Relaxed structures from a DFT study of these cases:
- the reaction O-H* + SiMe2(NMe2)2 → O-SiMe2(NMe2)* + HNMe2 (SiMe2(NMe2)2 = bis(dimethylamino)dimethylsilane) on β-Si3N4(0001) with 6.0 OH and 6.0 NH per nm²
- bis(dimethylamino)dimethylsilane adsorbed on β-Si3N4(0001) with 6.0 OH and 6.0 NH per nm²

They can include metastable forms and reference structures, such as a clean host or a free molecule. Learned potentials proposed many of the starting structures, and made any amorphous part.

A slab (C6H54N62O9Si46), relaxed in r2SCAN+rVV10 with the first 60 atoms held:
177
Lattice="13.1581 0 0 -6.5791 11.3953 0 0 0 30" pbc="T T F"
H 10.907 0.976 6
H 6.859 1.361 6
H 1.971 1.461 6
H 4.328 4.775 6
H 0.28 5.159 6
H 8.55 5.26 6
H -2.251 8.573 6
H 6.859 8.958 6
H 1.971 9.058 6
H 4.546 1.866 6.36
H -0.657 2.727 6.36
H 9.268 3.005 6.359
H -2.033 5.664 6.36
H 5.922 6.525 6.36
H 2.69 6.803 6.359
H 4.546 9.463 6.36
H -0.657 10.323 6.36
H -3.89 10.602 6.359
N 8.772 0 7.197
Si 10.487 0.212 7.197
Si 7.731 1.378 7.197
Si 1.52 2.207 7.197
N -0.203 2.392 7.197
N 4.609 2.426 7.197
N 8.752 2.779 7.197
N 2.193 3.798 7.197
Si 3.908 4.011 7.197
Si 1.152 5.177 7.197
Si 8.099 6.006 7.197
N -1.97 6.225 7.197
N 6.376 6.19 7.197
N 2.173 6.577 7.197
N -4.386 7.597 7.197
Si -2.672 7.809 7.197
Si 7.731 8.975 7.197
Si 1.52 9.804 7.197
N -0.203 9.989 7.197
N 4.609 10.023 7.197
N -4.406 10.375 7.197
N 4.386 0 8.649
N 10.985 1.02 8.649
N 1.97 1.372 8.649
N 6.782 1.406 8.649
Si 5.059 1.591 8.649
Si -1.152 2.42 8.649
Si 9.251 3.586 8.649
N -2.193 3.798 8.649
N 4.406 4.818 8.649
N 0.203 5.205 8.649
N 8.549 5.171 8.649
Si -1.52 5.39 8.649
Si 5.427 6.218 8.649
Si 2.672 7.384 8.649
N 4.386 7.597 8.649
N -2.173 8.617 8.649
N 1.97 8.969 8.649
N 6.782 9.003 8.649
Si 5.059 9.188 8.649
Si -1.152 10.017 8.649
Si -3.908 11.183 8.649
N 8.772 0.001 10.119
Si 10.492 0.199 10.098
Si 7.74 1.392 10.098
Si 1.505 2.209 10.098
N -0.221 2.397 10.1
N 4.614 2.408 10.101
N 8.766 2.792 10.101
N 2.194 3.798 10.117
Si 3.914 3.996 10.098
Si 1.161 5.188 10.095
Si 8.083 6.008 10.099
N -1.966 6.207 10.1
N 6.358 6.196 10.1
N 2.186 6.589 10.1
N -4.386 7.597 10.12
Si -2.666 7.795 10.099
Si 7.74 8.988 10.098
Si 1.504 9.807 10.097
N -0.222 9.994 10.101
N 4.612 10.005 10.099
N -4.392 10.388 10.1
N 10.995 0.995 11.548
N 1.944 1.375 11.549
N 4.416 4.793 11.548
N 0.22 5.222 11.543
N 1.942 8.974 11.548
N 6.798 9.025 11.549
N 6.8 1.429 11.551
Si 5.08 1.587 11.566
Si -1.164 2.406 11.564
Si 9.245 3.606 11.566
N 8.52 5.175 11.55
Si -1.5 5.387 11.566
Si 5.413 6.204 11.563
Si 2.662 7.403 11.564
N -2.165 8.592 11.551
Si 5.077 9.183 11.562
Si -1.164 10 11.566
Si -3.913 11.201 11.565
N 4.388 -0.001 11.667
N -2.192 3.799 11.663
N 4.383 7.596 11.663
Si 10.47 0.221 13.013
Si 7.733 1.362 13.017
Si 1.536 2.216 13.016
N -0.167 2.415 12.97
N 4.572 2.446 12.972
N 8.758 2.737 12.973
Si 3.891 4.021 13.015
Si 1.15 5.154 13.006
Si 8.113 6.017 13.017
N -2.009 6.247 12.967
N 6.409 6.22 12.968
N 2.168 6.534 12.969
Si -2.691 7.816 13.017
Si 7.728 8.957 13.016
Si 1.54 9.816 13.014
N -0.165 10.009 12.974
N 4.567 10.04 12.967
N -4.403 10.332 12.97
N 8.772 0.002 13.137
N 2.194 3.796 13.135
N 8.769 7.598 13.144
H 4.108 1.827 13.637
H 9.525 2.653 13.642
H -0.475 3.123 13.639
H 2.934 6.447 13.638
H 6.103 6.931 13.632
H 4.102 9.42 13.63
H -3.634 10.24 13.635
H -0.469 10.723 13.637
H -2.428 5.622 13.655
H 6.021 9.559 14.248
H 1.867 0.443 14.259
O 10.923 1.079 14.323
O 6.754 1.317 14.322
O 2.062 1.392 14.323
H 11.837 1.399 14.256
H 6.029 1.959 14.257
H 8.446 4.242 14.259
O 4.338 4.894 14.32
O 0.187 5.071 14.316
H 5.256 5.201 14.257
O 8.624 5.193 14.327
H 1.863 8.058 14.285
O -2.24 8.687 14.324
O 6.748 8.919 14.32
H -1.322 8.994 14.255
O 2.086 9 14.318
H -0.5 5.748 14.371
H -2.029 3.658 15.245
H 0.133 7.724 15.778
H -2.194 5.236 16.044
H 1.777 4.272 16.094
C -2.227 4.159 16.212
H 1.477 6.673 16.27
H 9.903 3.898 16.496
C 0.62 7.236 16.639
H 12.056 1.721 16.744
H -2.001 7.59 17.05
N -1.298 3.779 17.241
C 1.686 4.198 17.177
N -0.302 6.369 17.327
H 0.995 8.047 17.282
H 1.835 3.147 17.443
C 11.779 2.375 17.585
H 2.505 4.761 17.634
Si 0.019 4.748 17.814
H 10.76 2.098 17.885
C -1.453 7.078 17.852
H -2.143 6.382 18.334
H -0.712 2.142 18.416
H -1.165 7.838 18.593
C 0.054 4.596 19.681
H 0.19 3.566 20.018
H -0.871 4.966 20.129
H 0.882 5.181 20.09

A slab (C4H47N61O9Si46), relaxed in r2SCAN+rVV10 with the first 60 atoms held:
167
Lattice="13.1581 0 0 -6.5791 11.3953 0 0 0 30" pbc="T T F"
H 10.907 0.976 6
H 6.859 1.361 6
H 1.971 1.461 6
H 4.328 4.775 6
H 0.28 5.159 6
H 8.55 5.26 6
H -2.251 8.573 6
H 6.859 8.958 6
H 1.971 9.058 6
H 4.546 1.866 6.36
H -0.657 2.727 6.36
H 9.268 3.005 6.359
H -2.033 5.664 6.36
H 5.922 6.525 6.36
H 2.69 6.803 6.359
H 4.546 9.463 6.36
H -0.657 10.323 6.36
H -3.89 10.602 6.359
N 8.772 0 7.197
Si 10.487 0.212 7.197
Si 7.731 1.378 7.197
Si 1.52 2.207 7.197
N -0.203 2.392 7.197
N 4.609 2.426 7.197
N 8.752 2.779 7.197
N 2.193 3.798 7.197
Si 3.908 4.011 7.197
Si 1.152 5.177 7.197
Si 8.099 6.006 7.197
N -1.97 6.225 7.197
N 6.376 6.19 7.197
N 2.173 6.577 7.197
N -4.386 7.597 7.197
Si -2.672 7.809 7.197
Si 7.731 8.975 7.197
Si 1.52 9.804 7.197
N -0.203 9.989 7.197
N 4.609 10.023 7.197
N -4.406 10.375 7.197
N 4.386 0 8.649
N 10.985 1.02 8.649
N 1.97 1.372 8.649
N 6.782 1.406 8.649
Si 5.059 1.591 8.649
Si -1.152 2.42 8.649
Si 9.251 3.586 8.649
N -2.193 3.798 8.649
N 4.406 4.818 8.649
N 0.203 5.205 8.649
N 8.549 5.171 8.649
Si -1.52 5.39 8.649
Si 5.427 6.218 8.649
Si 2.672 7.384 8.649
N 4.386 7.597 8.649
N -2.173 8.617 8.649
N 1.97 8.969 8.649
N 6.782 9.003 8.649
Si 5.059 9.188 8.649
Si -1.152 10.017 8.649
Si -3.908 11.183 8.649
N 8.773 0.003 10.119
Si 10.492 0.2 10.099
Si 7.738 1.392 10.101
Si 1.505 2.21 10.098
N -0.22 2.4 10.099
N 4.613 2.405 10.102
N 8.767 2.791 10.099
N 2.193 3.799 10.121
Si 3.915 3.994 10.098
Si 1.161 5.19 10.098
Si 8.083 6.006 10.098
N -1.966 6.21 10.101
N 6.357 6.192 10.101
N 2.187 6.589 10.1
N 8.768 7.595 10.118
Si -2.671 7.799 10.101
Si 7.738 8.987 10.096
Si 1.508 9.808 10.097
N -0.219 9.988 10.1
N 4.615 10.007 10.099
N -4.396 10.388 10.098
N 11.001 0.996 11.55
N 1.941 1.375 11.549
N 0.22 5.23 11.549
N 8.52 5.17 11.549
N 1.976 8.985 11.541
N 6.796 9.024 11.545
N 6.8 1.43 11.553
Si 5.08 1.579 11.567
Si -1.163 2.409 11.563
Si 9.244 3.599 11.564
N 4.416 4.79 11.55
Si -1.501 5.392 11.565
Si 5.414 6.199 11.563
Si 2.668 7.406 11.56
N -2.185 8.599 11.554
Si 5.076 9.183 11.56
Si -1.16 9.996 11.567
Si -3.914 11.2 11.56
N -2.192 3.803 11.666
N 4.39 7.593 11.663
N -2.196 11.39 11.661
N -0.137 9.993 12.922
Si 10.476 0.225 13.019
Si 7.725 1.347 13.027
Si 1.538 2.219 13.015
N -0.165 2.424 12.97
N 4.565 2.44 12.969
N 8.76 2.726 12.967
Si 3.892 4.016 13.017
Si 1.154 5.16 13.013
Si 8.112 6.011 13.012
N -2.012 6.248 12.977
N 6.408 6.209 12.974
N 2.178 6.536 12.967
Si -2.689 7.829 13.022
Si 7.727 8.952 13.01
Si 1.543 9.816 13.01
N 4.571 10.039 12.972
N -4.41 10.331 12.968
N 2.194 3.8 13.147
N 8.763 7.59 13.14
N 8.784 0.001 13.152
H 4.112 1.817 13.637
H 9.533 2.63 13.627
H -0.467 3.142 13.628
H -2.495 5.62 13.62
H 2.949 6.446 13.63
H 6.106 6.931 13.628
H 4.082 9.42 13.619
H -3.636 10.243 13.625
H -0.593 10.289 13.776
H 1.859 0.436 14.241
H 11.861 1.408 14.231
H 8.465 4.228 14.232
H 5.267 5.199 14.237
H -0.568 5.751 14.219
H 1.853 8.04 14.241
H 5.982 9.547 14.173
O 10.947 1.09 14.321
O 2.056 1.384 14.321
O 6.766 1.358 14.343
H 6.039 1.993 14.251
O 4.351 4.884 14.321
O 0.168 5.122 14.314
O 8.642 5.181 14.319
O -2.22 8.712 14.292
O 6.723 8.926 14.299
O 2.058 8.986 14.322
Si -2.259 8.706 15.967
H -1.361 11.038 15.95
H -2.228 6.216 16.097
H -0.085 9.846 16.132
H -0.604 6.899 16.229
H -5.313 10.444 16.241
C -1.109 10.089 16.431
C -1.648 7.041 16.521
H 7.455 8.034 16.464
H -3.681 11.084 16.511
N -3.828 8.983 16.575
H 8.82 6.943 16.691
C -4.382 10.302 16.806
C 8.421 7.919 16.965
H -1.107 10.262 17.509
H -1.7 6.946 17.607
H -4.619 10.454 17.868
H 8.248 7.927 18.05

A slab (C4H47N61O9Si46), relaxed in r2SCAN+rVV10 with the first 60 atoms held:
167
Lattice="13.1581 0 0 -6.5791 11.3953 0 0 0 30" pbc="T T F"
H 10.907 0.976 6
H 6.859 1.361 6
H 1.971 1.461 6
H 4.328 4.775 6
H 0.28 5.159 6
H 8.55 5.26 6
H -2.251 8.573 6
H 6.859 8.958 6
H 1.971 9.058 6
H 4.546 1.866 6.36
H -0.657 2.727 6.36
H 9.268 3.005 6.359
H -2.033 5.664 6.36
H 5.922 6.525 6.36
H 2.69 6.803 6.359
H 4.546 9.463 6.36
H -0.657 10.323 6.36
H -3.89 10.602 6.359
N 8.772 0 7.197
Si 10.487 0.212 7.197
Si 7.731 1.378 7.197
Si 1.52 2.207 7.197
N -0.203 2.392 7.197
N 4.609 2.426 7.197
N 8.752 2.779 7.197
N 2.193 3.798 7.197
Si 3.908 4.011 7.197
Si 1.152 5.177 7.197
Si 8.099 6.006 7.197
N -1.97 6.225 7.197
N 6.376 6.19 7.197
N 2.173 6.577 7.197
N -4.386 7.597 7.197
Si -2.672 7.809 7.197
Si 7.731 8.975 7.197
Si 1.52 9.804 7.197
N -0.203 9.989 7.197
N 4.609 10.023 7.197
N -4.406 10.375 7.197
N 4.386 0 8.649
N 10.985 1.02 8.649
N 1.97 1.372 8.649
N 6.782 1.406 8.649
Si 5.059 1.591 8.649
Si -1.152 2.42 8.649
Si 9.251 3.586 8.649
N -2.193 3.798 8.649
N 4.406 4.818 8.649
N 0.203 5.205 8.649
N 8.549 5.171 8.649
Si -1.52 5.39 8.649
Si 5.427 6.218 8.649
Si 2.672 7.384 8.649
N 4.386 7.597 8.649
N -2.173 8.617 8.649
N 1.97 8.969 8.649
N 6.782 9.003 8.649
Si 5.059 9.188 8.649
Si -1.152 10.017 8.649
Si -3.908 11.183 8.649
N 8.773 0.003 10.118
Si 10.493 0.199 10.099
Si 7.738 1.391 10.1
Si 1.506 2.21 10.098
N -0.22 2.4 10.099
N 4.614 2.406 10.102
N 8.767 2.79 10.097
N 2.193 3.799 10.121
Si 3.914 3.994 10.098
Si 1.161 5.191 10.098
Si 8.082 6.006 10.096
N -1.966 6.211 10.1
N 6.357 6.192 10.1
N 2.187 6.59 10.1
N 8.769 7.595 10.117
Si -2.67 7.799 10.101
Si 7.739 8.987 10.097
Si 1.509 9.808 10.097
N -0.219 9.989 10.1
N 4.616 10.007 10.1
N -4.397 10.389 10.101
N 11.002 0.995 11.549
N 8.519 5.169 11.545
N 1.978 8.987 11.54
N 6.797 9.018 11.546
N 1.944 1.379 11.551
N 6.8 1.429 11.552
Si 5.08 1.579 11.567
Si -1.165 2.409 11.56
Si 9.245 3.6 11.56
N 4.415 4.789 11.551
N 0.219 5.231 11.55
Si -1.501 5.391 11.564
Si 5.413 6.199 11.563
Si 2.669 7.408 11.561
N -2.183 8.598 11.557
Si 5.077 9.183 11.562
Si -1.161 9.996 11.567
Si -3.914 11.2 11.565
N -2.193 3.803 11.661
N 4.39 7.594 11.664
N -2.195 11.39 11.661
N -0.136 9.987 12.924
Si 10.48 0.223 13.018
Si 7.73 1.347 13.022
Si 1.533 2.223 13.012
N -0.169 2.428 12.967
N 4.565 2.44 12.97
N 8.764 2.725 12.963
Si 3.889 4.016 13.018
Si 1.154 5.166 13.015
Si 8.11 6.008 13.008
N -2.016 6.245 12.975
N 6.407 6.209 12.972
N 2.179 6.538 12.965
Si -2.691 7.826 13.022
Si 7.73 8.953 13.008
Si 1.545 9.815 13.01
N 4.582 10.041 12.975
N -4.418 10.334 12.966
N 8.787 0 13.146
N 2.19 3.803 13.147
N 8.763 7.587 13.135
H 4.119 1.814 13.641
H 9.536 2.63 13.622
H -0.472 3.146 13.625
H -2.502 5.616 13.615
H 2.942 6.461 13.637
H 6.103 6.926 13.63
H 4.105 9.421 13.63
H -3.709 10.328 13.702
H -0.603 10.256 13.78
H 11.859 1.41 14.23
H 8.457 4.215 14.207
H 5.267 5.19 14.242
H -0.571 5.77 14.199
H 6.028 9.548 14.246
H 1.867 0.457 14.295
O 10.947 1.09 14.321
O 2.044 1.409 14.331
O 6.78 1.361 14.344
H 6.044 1.987 14.254
O 4.351 4.88 14.325
O 0.164 5.142 14.316
O 8.634 5.167 14.308
H 1.83 8.059 14.284
O -2.211 8.675 14.311
O 6.76 8.912 14.327
O 2.064 8.998 14.328
H 5.235 0.036 15.719
Si -2.492 8.863 15.941
H 3.856 1.1 16.024
H 8.491 7.673 16.088
N -3.166 10.444 16.152
C 4.338 0.165 16.327
H -3.318 6.575 16.321
H -0.077 9.369 16.287
C -3.682 7.58 16.547
H -0.44 7.676 16.589
H 1.744 0.217 16.651
C -0.816 8.694 16.724
H -5.123 9.869 16.683
C -4.395 10.645 16.913
H 4.659 0.279 17.372
H -3.803 7.653 17.631
H -0.854 8.892 17.798
H -4.22 10.651 17.999

A slab (C4H47N61O9Si46), relaxed in r2SCAN+rVV10 with the first 60 atoms held:
167
Lattice="13.1581 0 0 -6.5791 11.3953 0 0 0 30" pbc="T T F"
H 10.907 0.976 6
H 6.859 1.361 6
H 1.971 1.461 6
H 4.328 4.775 6
H 0.28 5.159 6
H 8.55 5.26 6
H -2.251 8.573 6
H 6.859 8.958 6
H 1.971 9.058 6
H 4.546 1.866 6.36
H -0.657 2.727 6.36
H 9.269 3.005 6.359
H -2.033 5.664 6.36
H 5.922 6.525 6.36
H 2.689 6.803 6.359
H 4.546 9.463 6.36
H -0.657 10.323 6.36
H -3.89 10.602 6.359
N 8.772 0 7.197
Si 10.487 0.212 7.197
Si 7.731 1.379 7.197
Si 1.52 2.207 7.197
N -0.203 2.392 7.197
N 4.609 2.426 7.197
N 8.752 2.779 7.197
N 2.193 3.798 7.197
Si 3.908 4.011 7.197
Si 1.152 5.177 7.197
Si 8.099 6.006 7.197
N -1.97 6.225 7.197
N 6.376 6.191 7.197
N 2.173 6.577 7.197
N -4.386 7.597 7.197
Si -2.672 7.809 7.197
Si 7.731 8.975 7.197
Si 1.52 9.804 7.197
N -0.203 9.989 7.197
N 4.609 10.023 7.197
N -4.406 10.375 7.197
N 4.386 0 8.649
N 10.985 1.02 8.649
N 1.97 1.372 8.649
N 6.783 1.406 8.649
Si 5.059 1.591 8.649
Si -1.152 2.42 8.649
Si 9.251 3.586 8.649
N -2.193 3.799 8.649
N 4.406 4.818 8.649
N 0.203 5.205 8.649
N 8.549 5.171 8.649
Si -1.52 5.389 8.649
Si 5.427 6.218 8.649
Si 2.672 7.384 8.649
N 4.386 7.597 8.649
N -2.173 8.617 8.649
N 1.97 8.969 8.649
N 6.782 9.003 8.649
Si 5.059 9.188 8.649
Si -1.152 10.017 8.649
Si -3.908 11.183 8.649
N 8.769 -0.001 10.117
Si 10.49 0.199 10.1
Si 7.74 1.391 10.097
Si 1.51 2.212 10.099
N -0.218 2.392 10.098
N 4.616 2.412 10.098
N 8.766 2.79 10.098
N 2.193 3.803 10.119
Si 3.914 3.999 10.097
Si 1.159 5.192 10.098
Si 8.085 6.007 10.099
N -1.967 6.205 10.099
N 6.358 6.194 10.099
N 2.187 6.591 10.099
N -4.383 7.595 10.121
Si -2.663 7.795 10.101
Si 7.741 8.984 10.096
Si 1.502 9.806 10.097
N -0.223 9.994 10.101
N 4.613 10.006 10.101
N -4.398 10.39 10.098
N 6.801 1.433 11.55
N 4.419 4.793 11.55
N 0.218 5.235 11.549
N 1.943 8.974 11.548
N 6.796 8.997 11.541
N 10.987 0.995 11.552
N 1.972 1.393 11.551
Si 5.079 1.586 11.559
Si -1.163 2.399 11.562
Si 9.248 3.602 11.56
N 8.518 5.169 11.551
Si -1.503 5.384 11.564
Si 5.415 6.206 11.563
Si 2.664 7.403 11.562
N -2.159 8.587 11.554
Si 5.081 9.182 11.561
Si -1.169 10.002 11.566
Si -3.918 11.201 11.563
N 4.386 0.002 11.66
N -2.192 3.795 11.658
N 4.384 7.597 11.665
N -0.153 2.414 12.937
N -4.422 10.312 12.921
Si 10.487 0.224 13.027
Si 7.739 1.356 13.012
Si 1.531 2.216 13.01
N 4.569 2.444 12.97
N 8.768 2.73 12.97
Si 3.89 4.023 13.014
Si 1.147 5.156 13.014
Si 8.114 6.008 13.02
N -2.019 6.24 12.969
N 6.408 6.215 12.974
N 2.179 6.532 12.968
Si -2.693 7.825 13.026
Si 7.734 8.95 13.007
Si 1.539 9.818 13.013
N -0.165 10.021 12.97
N 4.582 10.039 12.978
N 8.78 0 13.136
N 2.195 3.804 13.143
N 8.768 7.586 13.158
H 4.104 1.814 13.622
H 9.544 2.639 13.626
H -2.486 5.617 13.628
H 2.952 6.435 13.625
H 6.11 6.939 13.628
H 4.094 9.418 13.624
H -0.475 10.729 13.634
H -0.558 2.94 13.704
H -3.877 10.505 13.752
H 6.023 1.969 14.208
H 8.449 4.213 14.217
H 5.268 5.206 14.23
H -0.562 5.768 14.23
H 1.878 8.032 14.225
H -1.295 8.976 14.243
H 6.011 9.557 14.184
O 10.903 1.082 14.343
O 6.752 1.333 14.315
O 2.03 1.377 14.307
O 4.355 4.882 14.324
O 0.18 5.147 14.331
O 8.626 5.164 14.321
O -2.207 8.659 14.34
O 6.748 8.932 14.315
O 2.063 8.982 14.315
H 11.827 1.081 14.682
Si 1.677 1.177 15.91
H -4.721 10.083 15.929
H -0.184 3.336 16.003
N -0.061 1.224 16.153
H -3.158 10.864 16.168
H 11.458 2.521 16.41
H 2.217 3.547 16.407
C -4.222 10.924 16.414
C -0.619 2.515 16.575
H 6.269 10.56 16.559
H 3.598 2.498 16.688
H 11.395 0.151 16.762
C 2.513 2.574 16.805
C 12.479 0.128 16.908
H -4.311 10.78 17.493
H -0.442 2.713 17.641
H 2.295 2.563 17.875
H 12.673 0.204 17.987

A slab (C4H47N61O9Si46), relaxed in r2SCAN+rVV10 with the first 60 atoms held:
167
Lattice="13.1581 0 0 -6.5791 11.3953 0 0 0 30" pbc="T T F"
H 10.907 0.976 6
H 6.859 1.361 6
H 1.971 1.461 6
H 4.328 4.775 6
H 0.28 5.159 6
H 8.55 5.26 6
H -2.251 8.573 6
H 6.859 8.958 6
H 1.971 9.058 6
H 4.546 1.866 6.36
H -0.657 2.727 6.36
H 9.268 3.005 6.359
H -2.033 5.664 6.36
H 5.922 6.525 6.36
H 2.69 6.803 6.359
H 4.546 9.463 6.36
H -0.657 10.323 6.36
H -3.89 10.602 6.359
N 8.772 0 7.197
Si 10.487 0.212 7.197
Si 7.731 1.378 7.197
Si 1.52 2.207 7.197
N -0.203 2.392 7.197
N 4.609 2.426 7.197
N 8.752 2.779 7.197
N 2.193 3.798 7.197
Si 3.908 4.011 7.197
Si 1.152 5.177 7.197
Si 8.099 6.006 7.197
N -1.97 6.225 7.197
N 6.376 6.19 7.197
N 2.173 6.577 7.197
N -4.386 7.597 7.197
Si -2.672 7.809 7.197
Si 7.731 8.975 7.197
Si 1.52 9.804 7.197
N -0.203 9.989 7.197
N 4.609 10.023 7.197
N -4.406 10.375 7.197
N 4.386 0 8.649
N 10.985 1.02 8.649
N 1.97 1.372 8.649
N 6.782 1.406 8.649
Si 5.059 1.591 8.649
Si -1.152 2.42 8.649
Si 9.251 3.586 8.649
N -2.193 3.798 8.649
N 4.406 4.818 8.649
N 0.203 5.205 8.649
N 8.549 5.171 8.649
Si -1.52 5.39 8.649
Si 5.427 6.218 8.649
Si 2.672 7.384 8.649
N 4.386 7.597 8.649
N -2.173 8.617 8.649
N 1.97 8.969 8.649
N 6.782 9.003 8.649
Si 5.059 9.188 8.649
Si -1.152 10.017 8.649
Si -3.908 11.183 8.649
N 8.769 -0.001 10.117
Si 10.489 0.199 10.1
Si 7.74 1.391 10.097
Si 1.509 2.212 10.1
N -0.218 2.392 10.099
N 4.616 2.411 10.099
N 8.766 2.79 10.099
N 2.193 3.803 10.12
Si 3.913 3.998 10.098
Si 1.159 5.192 10.098
Si 8.084 6.007 10.099
N -1.967 6.205 10.099
N 6.358 6.194 10.1
N 2.187 6.59 10.099
N -4.384 7.595 10.122
Si -2.663 7.795 10.101
Si 7.74 8.984 10.096
Si 1.502 9.806 10.097
N -0.223 9.993 10.102
N 4.613 10.006 10.101
N -4.398 10.389 10.098
N 0.218 5.234 11.549
N 1.944 8.974 11.549
N 6.795 8.997 11.541
N 10.987 0.995 11.552
N 1.971 1.393 11.551
N 6.801 1.433 11.55
Si 5.079 1.586 11.559
Si -1.163 2.4 11.562
Si 9.248 3.603 11.561
N 4.419 4.793 11.55
N 8.518 5.169 11.551
Si -1.504 5.384 11.564
Si 5.415 6.206 11.563
Si 2.664 7.403 11.563
N -2.16 8.587 11.554
Si 5.081 9.182 11.561
Si -1.169 10.002 11.567
Si -3.918 11.201 11.563
N 4.386 0.002 11.661
N -2.192 3.795 11.659
N 4.384 7.597 11.665
N -0.153 2.414 12.939
N -4.423 10.313 12.922
Si 10.486 0.224 13.026
Si 7.739 1.356 13.012
Si 1.531 2.216 13.01
N 4.569 2.444 12.97
N 8.768 2.73 12.97
Si 3.889 4.023 13.014
Si 1.148 5.157 13.013
Si 8.114 6.008 13.02
N -2.019 6.241 12.968
N 6.408 6.215 12.974
N 2.178 6.532 12.968
Si -2.694 7.826 13.026
Si 7.733 8.95 13.007
Si 1.538 9.818 13.012
N -0.165 10.02 12.969
N 4.582 10.039 12.978
N 8.78 0 13.135
N 2.194 3.804 13.142
N 8.768 7.586 13.157
H 4.104 1.815 13.622
H 9.543 2.64 13.626
H -2.483 5.618 13.629
H 2.95 6.438 13.627
H 6.109 6.937 13.629
H 4.095 9.418 13.625
H -0.476 10.726 13.635
H -0.556 2.945 13.703
H -3.877 10.503 13.752
H 6.025 1.968 14.212
H 8.448 4.215 14.222
H 5.266 5.202 14.238
H -0.558 5.77 14.237
H 1.876 8.035 14.231
H 6.013 9.558 14.188
O 10.902 1.08 14.344
O 6.753 1.332 14.316
O 2.033 1.378 14.307
O 4.353 4.881 14.326
O 0.182 5.146 14.332
O 8.626 5.166 14.322
O -2.211 8.658 14.341
O 6.748 8.931 14.315
H -1.297 8.972 14.251
O 2.063 8.985 14.317
H 11.827 1.082 14.676
Si 1.683 1.173 15.911
H -4.734 10.077 15.924
H -0.161 3.342 15.99
N -0.053 1.23 16.157
H -3.164 10.847 16.153
H 11.472 2.54 16.392
H 2.245 3.538 16.41
C -4.225 10.914 16.407
C -0.606 2.528 16.564
H 6.266 10.571 16.578
H 3.615 2.475 16.696
H 11.396 0.171 16.765
C 2.531 2.562 16.808
C 12.478 0.144 16.917
H -4.307 10.768 17.487
H -0.435 2.733 17.63
H 2.309 2.553 17.878
H 12.667 0.228 17.997
